Relaxed structures from a DFT study of one Fe atom on free-standing monolayer 1T-TiS2 with one S vacancy in the upper face

They can include metastable forms and reference structures, such as a clean host or a free molecule. Learned potentials proposed many of the starting structures, and made any amorphous part.

A slab (FeS31Ti16, net moment 2 μB), relaxed in r2SCAN+rVV10:
48
Lattice="13.645 0 0 -6.8225 11.8169 0 0 0 17" pbc="T T F"
S 3.563 2.058 6.991
S 10.077 2.088 6.997
S 6.842 7.686 7
S 0.021 1.98 7.107
S 6.828 1.999 7.111
S 5.142 4.916 7.112
S 8.52 4.919 7.076
S -1.682 4.968 7.089
S 1.76 4.971 7.105
S -3.364 7.878 7.094
S 0.033 7.9 7.109
S -5.096 10.846 7.108
S -1.64 10.854 7.106
S 3.448 7.91 7.157
S 1.75 10.852 7.155
S 5.284 10.929 7.444
Ti 1.99 1.151 8.256
Ti 11.727 1.33 8.306
Ti 7.013 9.495 8.31
Ti 0.016 3.979 8.478
Ti 10.201 4.075 8.524
Ti 8.634 6.797 8.524
Ti -1.664 6.917 8.505
Ti 1.691 6.878 8.522
Ti -0.025 9.848 8.526
Ti 3.276 9.776 8.546
Ti -3.371 9.852 8.489
Ti 5.239 0.993 8.565
Ti 8.492 1.054 8.551
Ti 3.474 4.041 8.565
Ti 6.843 3.951 8.576
Ti 5.159 6.829 8.553
Fe 5.274 10.927 9.713
S 3.356 0.061 9.846
S 1.728 2.881 9.842
S -1.667 2.996 9.904
S 0.026 5.914 9.935
S -5.063 8.878 9.906
S -1.688 8.888 9.938
S 6.821 0.001 9.973
S 10.231 0.192 10.009
S 5.138 2.969 9.955
S 8.543 3.01 9.961
S 3.408 5.913 9.969
S 6.875 5.901 9.959
S -3.344 5.951 9.981
S 5.283 8.769 10.009
S 1.715 8.872 9.991

A slab (FeS31Ti16, net moment 2 μB), relaxed in r2SCAN+rVV10:
48
Lattice="13.645 0 0 -6.8225 11.8169 0 0 0 17" pbc="T T F"
S 3.587 2.103 7
S 10.052 2.101 6.995
S 6.822 7.758 6.991
S 6.822 2.033 7.074
S 5.136 4.961 7.111
S 8.506 4.959 7.109
S -3.397 7.866 7.105
S -0.002 7.893 7.109
S 3.397 7.863 7.104
S -1.683 10.845 7.093
S 1.679 10.844 7.088
S -5.119 10.863 7.108
S 5.118 10.863 7.107
S -1.7 4.931 7.155
S 1.697 4.932 7.157
S -0.001 1.83 7.443
Ti 2.106 1.053 8.31
Ti 11.533 1.052 8.305
Ti 6.82 9.573 8.258
Ti 5.253 0.997 8.523
Ti 8.393 1 8.523
Ti -0.005 4.147 8.546
Ti -1.721 6.97 8.525
Ti 1.713 6.969 8.521
Ti -3.397 9.866 8.489
Ti -0.001 9.854 8.503
Ti 3.384 9.869 8.478
Ti 3.49 3.992 8.553
Ti 6.823 3.97 8.574
Ti 10.155 3.991 8.551
Ti 5.061 6.843 8.564
Ti 8.581 6.838 8.564
Fe -0.003 1.844 9.712
S 5.19 8.935 9.842
S 8.449 8.934 9.846
S 3.426 0.002 9.905
S 10.216 0.002 9.903
S -1.718 8.89 9.938
S 1.713 8.893 9.935
S 1.87 2.913 10.009
S 11.771 2.915 10.009
S 5.151 2.967 9.958
S 8.486 2.968 9.959
S 6.821 5.937 9.954
S -3.412 5.964 9.972
S -0.003 5.951 9.99
S 3.405 5.964 9.968
S -0.004 11.792 9.98

A slab (FeS31Ti16, net moment 2 μB), relaxed in r2SCAN+rVV10:
48
Lattice="13.645 0 0 -6.8225 11.8169 0 0 0 17" pbc="T T F"
Fe -6.815 11.814 6.891
S 3.539 2.048 7.091
S 10.094 2.049 7.084
S -0.005 2.128 7.084
S 6.817 7.727 7.09
S -4.968 10.746 7.063
S 4.979 10.759 7.086
S 6.817 1.985 7.242
S 8.509 4.918 7.239
S 5.118 4.922 7.253
S -1.717 4.965 7.257
S 1.715 4.96 7.266
S -3.378 7.846 7.258
S -0.002 7.879 7.279
S 3.385 7.851 7.265
S -1.663 10.82 7.259
S 1.665 10.823 7.257
Ti 1.928 1.1 8.328
Ti 11.708 1.121 8.326
Ti 6.836 9.594 8.329
Ti 1.694 6.902 8.649
Ti 5.184 0.973 8.671
Ti 8.457 0.985 8.67
Ti 6.822 3.939 8.705
Ti -0.021 3.982 8.685
Ti 3.43 3.995 8.684
Ti 10.197 4.002 8.668
Ti 5.079 6.847 8.683
Ti 8.571 6.836 8.667
Ti -1.715 6.89 8.678
Ti -3.376 9.824 8.686
Ti 3.369 9.844 8.681
Ti -0.001 9.852 8.673
S 1.704 2.842 9.948
S 5.213 8.919 9.949
S 3.31 0.049 9.958
S 10.327 0.054 9.959
S 11.941 2.847 9.961
S 8.436 8.926 9.96
S 5.107 2.949 10.075
S 8.53 2.953 10.079
S -3.411 5.916 10.109
S 0.002 5.886 10.095
S 3.411 5.909 10.102
S 6.823 5.919 10.074
S -1.729 8.877 10.099
S 1.726 8.874 10.094
S -0.006 11.816 10.108

A slab (FeS31Ti16), relaxed in r2SCAN+rVV10:
48
Lattice="13.645 0 0 -6.8225 11.8169 0 0 0 17" pbc="T T F"
S 6.851 1.927 6.944
S -1.69 4.884 6.945
S 5.159 4.881 6.905
S 8.545 4.931 6.911
S 1.74 10.821 6.925
S 10.284 1.924 6.987
S 1.722 4.883 7.031
S 0.045 7.847 6.961
S 3.427 7.848 6.959
S -3.358 7.932 6.984
S 6.824 7.935 6.995
S -1.713 10.769 7.025
S 3.412 1.904 7.064
S 5.197 10.768 7.063
S 0.114 1.899 7.406
Ti 10.207 3.988 8.326
Ti 8.567 6.923 8.324
Ti 5.21 0.931 8.388
Ti 11.8 0.855 8.415
Ti 8.513 0.983 8.366
Ti 6.872 3.939 8.364
Ti 3.555 4.008 8.385
Ti -0.046 4.113 8.431
Ti -1.649 6.845 8.373
Ti 5.107 6.79 8.366
Ti 1.741 6.872 8.36
Ti 0.132 9.813 8.357
Ti 3.327 9.792 8.369
Ti -3.075 9.644 8.6
Ti 6.577 9.616 8.615
Ti 1.987 1.2 8.752
S -5.067 8.88 9.721
S 5.196 2.946 9.781
S 8.518 2.944 9.754
S 3.444 5.905 9.817
S 6.868 5.882 9.754
S 10.219 5.914 9.759
S 1.735 8.817 9.824
S 0.07 11.788 9.803
S 3.384 11.771 9.847
S 11.734 3.095 9.942
S 0.045 5.949 9.867
S 5.015 8.74 9.926
S -1.524 8.761 9.926
S -6.649 11.634 9.865
S -3.272 11.702 9.864
Fe -0.071 2.003 9.957
S 1.887 3.061 10.095

A slab (FeS31Ti16, net moment 2 μB), relaxed in r2SCAN+rVV10:
48
Lattice="13.645 0 0 -6.8225 11.8169 0 0 0 17" pbc="T T F"
S -5.157 10.48 6.604
S 3.718 2.263 6.786
S 6.787 7.609 6.904
S -3.4 7.713 7.007
S -1.747 10.87 7.013
S 6.868 2.044 7.078
S 10.14 2.05 7.068
S 3.365 7.848 7.08
S -0.012 7.851 7.09
S 1.662 10.868 7.061
S 5.124 10.914 7.087
S 8.52 4.837 7.157
S -1.676 4.858 7.239
S 1.644 4.86 7.245
S 5.11 4.93 7.181
Ti 2.256 0.694 7.463
S 0.169 1.777 7.593
Ti 6.806 9.486 8.06
Ti -3.404 9.631 8.28
Ti 5.226 1.083 8.434
Ti 11.615 1.088 8.416
Ti -0.053 9.883 8.434
Ti 3.412 9.864 8.423
Ti 8.414 0.985 8.547
Ti -1.662 6.822 8.535
Ti 5.03 6.794 8.55
Ti 8.564 6.776 8.518
Ti 1.684 6.996 8.525
Ti 3.344 3.947 8.628
Ti 6.827 3.965 8.63
Ti 10.201 3.992 8.65
Ti 0.032 4.045 8.804
S 3.081 0.107 9.543
Fe 1.282 1.532 9.548
S 5.214 8.938 9.743
S 8.43 8.948 9.682
S -1.805 8.939 9.83
S 1.691 8.931 9.881
S -0.075 11.775 9.905
S 3.411 11.786 9.906
S 11.941 2.824 10.021
S 5.086 2.892 9.951
S 8.495 2.936 10.01
S 6.817 5.928 9.969
S -3.412 5.951 10.01
S 3.407 6.03 9.988
S -0.018 6.084 10.061
S 1.784 3.455 10.396

A slab (FeS31Ti16), relaxed in r2SCAN+rVV10:
48
Lattice="13.645 0 0 -6.8225 11.8169 0 0 0 17" pbc="T T F"
S 3.556 2.042 6.555
S 10.101 2.045 6.61
S 6.831 7.717 6.556
S -0.008 1.906 6.734
S 6.818 1.997 6.672
S -1.698 4.908 6.714
S 1.749 4.939 6.663
S 5.159 4.899 6.68
S 8.501 4.914 6.672
S 3.419 7.832 6.664
S -3.397 7.862 6.676
S 0.01 7.871 6.678
S -1.685 10.827 6.677
S 1.722 10.832 6.715
S -5.161 10.857 6.714
S 5.166 10.869 6.735
Ti 1.991 1.144 7.847
Ti 6.827 9.52 7.849
Ti 11.701 1.121 7.902
Ti 0.108 3.968 8.015
Ti 3.439 9.738 8.016
Ti 5.22 0.968 8.111
Ti 8.423 1.01 8.089
Ti 3.49 4.007 8.128
Ti 10.16 4.016 8.088
Ti 5.096 6.79 8.128
Ti 8.594 6.812 8.111
Ti -1.7 6.911 8.077
Ti 1.689 6.902 8.123
Ti -0.013 9.834 8.078
Ti -3.436 9.861 8.07
Ti 6.816 3.943 8.168
S 3.351 0.036 9.436
S 1.723 2.883 9.441
S 5.186 8.882 9.442
S 8.467 8.896 9.437
S 5.126 2.944 9.538
S -1.644 3.023 9.525
S 8.532 2.952 9.536
S -3.385 5.934 9.544
S 0.018 5.896 9.488
S 6.836 5.905 9.538
S -1.718 8.869 9.492
S 1.725 8.852 9.489
S 3.383 11.728 9.526
S -0.009 11.78 9.545
S 3.396 5.916 9.552
Fe 11.784 1.075 10.445

A slab (FeS31Ti16, net moment 4 μB), relaxed in r2SCAN+rVV10:
48
Lattice="13.645 0 0 -6.8225 11.8169 0 0 0 17" pbc="T T F"
S 3.541 2.024 6.598
S 10.096 2.016 6.598
S 6.828 7.692 6.602
S 6.818 1.972 6.677
S -1.724 4.909 6.721
S 1.746 4.931 6.695
S 5.142 4.898 6.694
S 8.495 4.895 6.691
S 0.002 7.842 6.734
S 3.421 7.845 6.719
S -3.418 7.853 6.714
S -1.703 10.8 6.71
S 1.692 10.795 6.702
S -0.002 1.849 6.799
S -5.163 10.839 6.758
S 5.161 10.833 6.754
Ti 2.003 1.086 7.898
Ti 11.631 1.072 7.899
Ti 0.035 3.929 7.944
Ti 6.825 9.492 7.904
Ti 5.218 0.954 8.122
Ti 8.418 0.953 8.119
Ti 3.502 3.998 8.141
Ti 10.139 4.004 8.131
Ti -1.773 6.937 8.092
Ti 1.731 6.913 8.117
Ti 0.008 9.827 8.101
Ti 3.43 9.83 8.121
Ti -3.428 9.85 8.129
Ti 6.823 3.905 8.159
Ti 5.072 6.788 8.158
Ti 8.541 6.78 8.171
S 3.367 0.009 9.492
S 10.261 0.001 9.483
S 1.762 2.846 9.543
S 11.875 2.801 9.537
S 5.131 2.927 9.549
S 8.51 2.924 9.547
S -1.73 8.848 9.532
S 1.72 8.861 9.53
S 5.179 8.869 9.484
S 8.458 8.873 9.486
S -3.376 5.899 9.577
S 0.027 5.935 9.573
S 3.394 5.897 9.582
S 6.822 5.868 9.569
S -0.005 11.753 9.568
Fe -0.037 3.878 10.402

A slab (FeS31Ti16), relaxed in r2SCAN+rVV10:
48
Lattice="13.645 0 0 -6.8225 11.8169 0 0 0 17" pbc="T T F"
S -0.471 2.189 6.405
S 9.938 2.06 6.774
S 1.653 4.936 6.833
S -1.984 5.048 6.853
S -0.085 7.883 6.947
S 3.412 7.838 6.987
S 1.659 10.766 6.977
S 5.25 10.758 7.032
S 6.785 1.963 7.079
S 5.12 4.904 7.051
S 8.355 4.958 7.109
S 6.82 7.837 7.123
S 3.518 1.864 7.204
S -3.565 8.031 7.257
S -1.851 10.726 7.252
Fe 1.311 1.739 7.587
Ti 11.623 1.143 7.907
Ti -0.205 3.968 8.049
Ti 3.29 4.083 8.314
Ti 1.636 6.888 8.342
Ti 3.378 9.835 8.339
Ti 8.471 0.911 8.411
Ti 10.07 4.005 8.398
Ti -1.744 6.862 8.361
S -5.344 11.424 8.354
Ti 4.999 6.791 8.498
Ti 6.695 9.6 8.537
Ti 0.052 9.714 8.471
Ti 5.444 0.766 8.563
Ti 6.739 3.902 8.574
Ti 8.498 6.887 8.642
Ti -3.33 9.826 8.922
Ti 2.928 1.294 9.468
S 11.888 2.832 9.525
S 10.363 0.048 9.643
S 1.402 3.001 9.646
S -0.093 5.831 9.673
S 1.772 8.8 9.818
S 4.879 2.815 9.894
S 8.499 2.922 9.852
S 10.23 5.823 9.887
S 3.277 5.885 9.857
S 5.043 8.867 9.913
S 6.695 5.835 9.96
S -1.587 8.69 9.985
S 0.229 11.679 9.981
S 8.417 8.771 10.072
S -2.823 11.462 10.595
